Relaxed structures from a DFT study of the reaction SiCl2(g) + H* → SiHCl2* (insertion in a surface bond) at a surface Si atom on H-covered Si(001)-2×1

They can include metastable forms and reference structures, such as a clean host or a free molecule. Learned potentials proposed many of the starting structures, and made any amorphous part.

A slab (Cl2H48Si113), relaxed in r2SCAN+rVV10 with the first 64 atoms held:
163
Lattice="15.3748 0 0 0 15.3748 0 0 0 25" pbc="T T F"
H 1.922 0.789 6
H 5.766 0.789 6
H 9.609 0.789 6
H 13.453 0.789 6
H 1.922 3.055 6
H 5.766 3.055 6
H 9.609 3.055 6
H 13.453 3.055 6
H 1.922 4.633 6
H 5.766 4.633 6
H 9.609 4.633 6
H 13.453 4.633 6
H 1.922 6.899 6
H 5.766 6.899 6
H 9.609 6.899 6
H 13.453 6.899 6
H 1.922 8.476 6
H 5.766 8.476 6
H 9.609 8.476 6
H 13.453 8.476 6
H 1.922 10.742 6
H 5.766 10.742 6
H 9.609 10.742 6
H 13.453 10.742 6
H 1.922 12.32 6
H 5.766 12.32 6
H 9.609 12.32 6
H 13.453 12.32 6
H 1.922 14.586 6
H 5.766 14.586 6
H 9.609 14.586 6
H 13.453 14.586 6
Si 1.922 1.922 6.968
Si 5.766 1.922 6.968
Si 9.609 1.922 6.968
Si 13.453 1.922 6.968
Si 1.922 5.766 6.968
Si 5.766 5.766 6.968
Si 9.609 5.766 6.968
Si 13.453 5.766 6.968
Si 1.922 9.609 6.968
Si 5.766 9.609 6.968
Si 9.609 9.609 6.968
Si 13.453 9.609 6.968
Si 1.922 13.453 6.968
Si 5.766 13.453 6.968
Si 9.609 13.453 6.968
Si 13.453 13.453 6.968
Si 0 1.922 8.327
Si 3.844 1.922 8.327
Si 7.687 1.922 8.327
Si 11.531 1.922 8.327
Si 0 5.766 8.327
Si 3.844 5.766 8.327
Si 7.687 5.766 8.327
Si 11.531 5.766 8.327
Si 0 9.609 8.327
Si 3.844 9.609 8.327
Si 7.687 9.609 8.327
Si 11.531 9.609 8.327
Si 0 13.453 8.327
Si 3.844 13.453 8.327
Si 7.687 13.453 8.327
Si 11.531 13.453 8.327
Si 3.878 0 9.685
Si 7.653 0 9.685
Si 11.563 0 9.682
Si 15.343 0 9.682
Si 3.878 3.844 9.685
Si 7.653 3.844 9.685
Si 11.562 3.843 9.681
Si 15.343 3.843 9.681
Si 3.878 7.687 9.687
Si 7.653 7.687 9.687
Si 11.562 7.687 9.684
Si 15.344 7.687 9.684
Si 3.878 11.531 9.685
Si 7.653 11.531 9.685
Si 11.563 11.532 9.681
Si 15.343 11.532 9.681
Si 1.922 0 10.957
Si 9.609 0 10.957
Si 1.922 3.842 10.957
Si 9.609 3.842 10.957
Si 1.923 7.687 10.963
Si 9.608 7.687 10.962
Si 1.922 11.532 10.957
Si 9.609 11.532 10.957
Si 5.765 0 11.13
Si 13.453 0 11.121
Si 5.765 3.846 11.13
Si 13.453 3.838 11.117
Si 5.766 7.687 11.136
Si 13.453 7.687 11.122
Si 5.766 11.529 11.13
Si 13.453 11.536 11.117
Si 1.921 1.921 12.273
Si 9.61 1.921 12.273
Si 1.918 5.762 12.276
Si 9.613 5.762 12.276
Si 1.918 9.613 12.276
Si 9.613 9.613 12.276
Si 1.921 13.454 12.273
Si 9.61 13.454 12.273
Si 5.765 1.923 12.532
Si 13.453 1.919 12.522
Si 5.765 5.765 12.54
Si 13.453 5.758 12.513
Si 5.766 9.609 12.54
Si 13.453 9.616 12.513
Si 5.766 13.451 12.532
Si 13.453 13.455 12.522
Si 0.106 1.92 13.763
Si 3.731 1.922 13.769
Si 7.8 1.922 13.769
Si 11.425 1.919 13.763
Si 3.73 5.748 13.775
Si 7.801 5.749 13.775
Si 0.098 5.757 13.759
Si 11.432 5.757 13.759
Si 0.099 9.618 13.759
Si 3.73 9.626 13.775
Si 7.801 9.626 13.775
Si 11.433 9.618 13.759
Si 0.106 13.455 13.763
Si 3.731 13.452 13.769
Si 7.8 13.452 13.769
Si 11.425 13.455 13.763
Si 3.097 7.687 14.947
Si 8.434 7.687 14.947
Si 0.715 0 14.985
Si 3.123 0 14.988
Si 8.408 0 14.988
Si 10.816 0 14.985
Si 0.706 3.84 14.986
Si 3.113 3.835 15.001
Si 8.418 3.835 15.001
Si 10.825 3.84 14.986
Si 0.675 7.687 14.972
Si 10.856 7.687 14.972
Si 0.706 11.535 14.986
Si 3.113 11.54 15.001
Si 8.419 11.54 15.001
Si 10.825 11.535 14.986
Si 5.766 7.687 16.066
H 0.176 -0.001 16.378
H 3.657 0 16.382
H 7.874 0 16.382
H 11.355 0 16.378
H 0.162 3.84 16.376
H 3.639 3.825 16.395
H 7.892 3.825 16.395
H 11.369 3.841 16.376
H 0.156 7.687 16.372
H 3.523 7.687 16.397
H 8.01 7.687 16.397
H 11.375 7.688 16.372
H 0.162 11.533 16.376
H 3.639 11.55 16.395
H 7.892 11.55 16.395
H 11.369 11.534 16.376
Cl 5.766 6.043 17.376
Cl 5.766 9.333 17.374

A slab (Cl2H48Si113), relaxed in r2SCAN+rVV10 with the first 64 atoms held:
163
Lattice="15.3748 0 0 0 15.3748 0 0 0 25" pbc="T T F"
H 1.922 0.789 6
H 5.766 0.789 6
H 9.609 0.789 6
H 13.453 0.789 6
H 1.922 3.055 6
H 5.766 3.055 6
H 9.609 3.055 6
H 13.453 3.055 6
H 1.922 4.633 6
H 5.766 4.633 6
H 9.609 4.633 6
H 13.453 4.633 6
H 1.922 6.899 6
H 5.766 6.899 6
H 9.609 6.899 6
H 13.453 6.899 6
H 1.922 8.476 6
H 5.766 8.476 6
H 9.609 8.476 6
H 13.453 8.476 6
H 1.922 10.742 6
H 5.766 10.742 6
H 9.609 10.742 6
H 13.453 10.742 6
H 1.922 12.32 6
H 5.766 12.32 6
H 9.609 12.32 6
H 13.453 12.32 6
H 1.922 14.586 6
H 5.766 14.586 6
H 9.609 14.586 6
H 13.453 14.586 6
Si 1.922 1.922 6.968
Si 5.766 1.922 6.968
Si 9.609 1.922 6.968
Si 13.453 1.922 6.968
Si 1.922 5.766 6.968
Si 5.766 5.766 6.968
Si 9.609 5.766 6.968
Si 13.453 5.766 6.968
Si 1.922 9.609 6.968
Si 5.766 9.609 6.968
Si 9.609 9.609 6.968
Si 13.453 9.609 6.968
Si 1.922 13.453 6.968
Si 5.766 13.453 6.968
Si 9.609 13.453 6.968
Si 13.453 13.453 6.968
Si 0 1.922 8.327
Si 3.844 1.922 8.327
Si 7.687 1.922 8.327
Si 11.531 1.922 8.327
Si 0 5.766 8.327
Si 3.844 5.766 8.327
Si 7.687 5.766 8.327
Si 11.531 5.766 8.327
Si 0 9.609 8.327
Si 3.844 9.609 8.327
Si 7.687 9.609 8.327
Si 11.531 9.609 8.327
Si 0 13.453 8.327
Si 3.844 13.453 8.327
Si 7.687 13.453 8.327
Si 11.531 13.453 8.327
Si 3.879 0 9.685
Si 7.653 0 9.685
Si 11.565 0 9.682
Si 15.345 0 9.682
Si 3.877 3.844 9.685
Si 7.65 3.845 9.687
Si 11.561 3.843 9.681
Si 15.346 3.842 9.68
Si 3.877 7.687 9.688
Si 7.651 7.687 9.688
Si 11.561 7.687 9.684
Si 15.347 7.687 9.683
Si 3.877 11.531 9.685
Si 7.65 11.53 9.686
Si 11.561 11.531 9.681
Si 15.346 11.532 9.68
Si 1.924 0 10.958
Si 9.611 0 10.954
Si 1.923 3.844 10.959
Si 9.606 3.843 10.958
Si 1.924 7.687 10.964
Si 9.605 7.687 10.963
Si 1.924 11.53 10.959
Si 9.606 11.532 10.958
Si 5.766 0 11.131
Si 13.456 0 11.119
Si 5.763 3.848 11.135
Si 13.454 3.836 11.112
Si 5.765 7.687 11.138
Si 13.454 7.687 11.116
Si 5.763 11.527 11.135
Si 13.454 11.539 11.112
Si 1.924 1.922 12.273
Si 9.612 1.92 12.271
Si 1.926 5.763 12.278
Si 9.606 5.764 12.28
Si 1.926 9.611 12.278
Si 9.606 9.611 12.28
Si 1.924 13.453 12.273
Si 9.612 13.455 12.271
Si 5.764 1.923 12.534
Si 13.458 1.919 12.519
Si 5.751 5.768 12.548
Si 13.46 5.755 12.502
Si 5.751 9.606 12.548
Si 13.459 9.619 12.502
Si 5.764 13.451 12.534
Si 13.458 13.456 12.519
Si 11.442 5.749 13.746
Si 11.442 9.625 13.746
Si 0.109 1.92 13.763
Si 3.731 1.924 13.773
Si 7.803 1.92 13.767
Si 11.43 1.917 13.758
Si 7.788 5.739 13.786
Si 0.099 5.757 13.751
Si 3.721 5.771 13.797
Si 0.099 9.618 13.751
Si 3.721 9.604 13.797
Si 7.788 9.636 13.786
Si 0.109 13.454 13.763
Si 3.731 13.451 13.773
Si 7.802 13.455 13.767
Si 11.43 13.457 13.758
Si 8.492 7.687 14.888
Si 0.715 0 14.985
Si 3.123 0 14.989
Si 8.413 0 14.987
Si 10.821 0 14.983
Si 0.706 3.843 14.983
Si 3.114 3.839 14.999
Si 8.43 3.826 15.003
Si 10.835 3.838 14.98
Si 0.67 7.687 14.961
Si 3.066 7.687 15.003
Si 10.884 7.687 14.951
Si 0.706 11.532 14.983
Si 3.114 11.535 14.999
Si 8.43 11.549 15.003
Si 10.835 11.537 14.981
H 0.175 0 16.377
H 3.656 0 16.383
H 7.879 0 16.381
H 11.361 0 16.375
H 0.16 3.843 16.372
H 3.633 3.822 16.397
H 7.918 3.803 16.401
H 11.379 3.843 16.37
H 0.123 7.687 16.35
H 3.499 7.687 16.422
H 8.106 7.686 16.413
H 11.359 7.687 16.367
H 0.16 11.53 16.372
H 11.379 11.533 16.371
H 3.633 11.553 16.397
H 7.919 11.571 16.402
Cl 5.84 6.043 17.002
Cl 5.841 9.332 16.998
Si 6.929 7.688 17.785

A slab (Cl2H48Si113), relaxed in r2SCAN+rVV10 with the first 64 atoms held:
163
Lattice="15.3748 0 0 0 15.3748 0 0 0 25" pbc="T T F"
H 1.922 0.789 6
H 5.766 0.789 6
H 9.609 0.789 6
H 13.453 0.789 6
H 1.922 3.055 6
H 5.766 3.055 6
H 9.609 3.055 6
H 13.453 3.055 6
H 1.922 4.633 6
H 5.766 4.633 6
H 9.609 4.633 6
H 13.453 4.633 6
H 1.922 6.899 6
H 5.766 6.899 6
H 9.609 6.899 6
H 13.453 6.899 6
H 1.922 8.476 6
H 5.766 8.476 6
H 9.609 8.476 6
H 13.453 8.476 6
H 1.922 10.742 6
H 5.766 10.742 6
H 9.609 10.742 6
H 13.453 10.742 6
H 1.922 12.32 6
H 5.766 12.32 6
H 9.609 12.32 6
H 13.453 12.32 6
H 1.922 14.586 6
H 5.766 14.586 6
H 9.609 14.586 6
H 13.453 14.586 6
Si 1.922 1.922 6.968
Si 5.766 1.922 6.968
Si 9.609 1.922 6.968
Si 13.453 1.922 6.968
Si 1.922 5.766 6.968
Si 5.766 5.766 6.968
Si 9.609 5.766 6.968
Si 13.453 5.766 6.968
Si 1.922 9.609 6.968
Si 5.766 9.609 6.968
Si 9.609 9.609 6.968
Si 13.453 9.609 6.968
Si 1.922 13.453 6.968
Si 5.766 13.453 6.968
Si 9.609 13.453 6.968
Si 13.453 13.453 6.968
Si 0 1.922 8.327
Si 3.844 1.922 8.327
Si 7.687 1.922 8.327
Si 11.531 1.922 8.327
Si 0 5.766 8.327
Si 3.844 5.766 8.327
Si 7.687 5.766 8.327
Si 11.531 5.766 8.327
Si 0 9.609 8.327
Si 3.844 9.609 8.327
Si 7.687 9.609 8.327
Si 11.531 9.609 8.327
Si 0 13.453 8.327
Si 3.844 13.453 8.327
Si 7.687 13.453 8.327
Si 11.531 13.453 8.327
Si 3.876 0 9.684
Si 7.655 0 9.684
Si 11.565 0 9.683
Si 15.342 0 9.684
Si 3.875 3.844 9.683
Si 7.654 3.844 9.683
Si 11.565 3.844 9.684
Si 15.342 3.843 9.683
Si 3.876 7.687 9.684
Si 7.655 7.687 9.685
Si 11.564 7.687 9.686
Si 15.341 7.687 9.685
Si 3.875 11.531 9.683
Si 7.654 11.531 9.683
Si 11.565 11.531 9.684
Si 15.342 11.531 9.683
Si 1.922 0 10.958
Si 9.611 0 10.956
Si 1.921 3.843 10.959
Si 9.609 3.841 10.956
Si 1.921 7.687 10.959
Si 9.609 7.687 10.962
Si 1.922 11.531 10.959
Si 9.609 11.534 10.956
Si 5.765 0 11.125
Si 13.453 0 11.127
Si 5.764 3.841 11.124
Si 13.454 3.842 11.125
Si 5.766 7.687 11.125
Si 13.452 7.687 11.129
Si 5.764 11.533 11.124
Si 13.454 11.533 11.125
Si 1.922 1.921 12.274
Si 9.612 1.921 12.272
Si 1.921 5.765 12.274
Si 9.615 5.762 12.275
Si 1.921 9.609 12.274
Si 9.615 9.613 12.275
Si 1.922 13.453 12.274
Si 9.611 13.454 12.272
Si 5.765 1.921 12.527
Si 13.452 1.922 12.529
Si 5.759 5.764 12.525
Si 13.455 5.762 12.528
Si 5.759 9.611 12.525
Si 13.455 9.612 12.528
Si 5.765 13.454 12.527
Si 13.452 13.453 12.529
Si 0.11 1.922 13.768
Si 3.734 1.922 13.768
Si 7.798 1.921 13.762
Si 11.421 1.924 13.769
Si 7.79 5.74 13.763
Si 0.11 5.765 13.77
Si 3.732 5.765 13.77
Si 11.426 5.757 13.77
Si 0.111 9.61 13.77
Si 3.732 9.61 13.77
Si 7.791 9.634 13.763
Si 11.426 9.618 13.771
Si 0.11 13.453 13.768
Si 3.734 13.453 13.768
Si 7.798 13.454 13.762
Si 11.421 13.451 13.769
Si 8.449 7.687 14.901
Si 0.718 0 14.988
Si 3.126 0 14.988
Si 8.405 0 14.984
Si 10.813 0 14.986
Si 0.718 3.843 14.989
Si 3.126 3.842 14.989
Si 8.406 3.83 15
Si 10.814 3.84 15.001
Si 0.717 7.687 14.989
Si 3.126 7.687 14.99
Si 10.852 7.687 14.989
Si 0.718 11.532 14.989
Si 3.126 11.533 14.989
Si 8.405 11.544 15.001
Si 10.814 11.535 15.002
H 7.816 7.688 16.336
H 0.182 0 16.381
H 3.663 0 16.381
H 7.866 0 16.376
H 11.347 0 16.38
H 0.182 3.843 16.382
H 3.664 3.844 16.382
H 7.844 3.816 16.38
H 11.358 3.833 16.39
H 0.182 7.687 16.383
H 3.665 7.687 16.382
H 11.38 7.687 16.378
H 0.182 11.531 16.382
H 3.664 11.532 16.382
H 11.358 11.543 16.39
H 7.843 11.558 16.38
Cl 9.404 6.056 18.138
Cl 9.407 9.322 18.134
Si 8.06 7.69 18.163
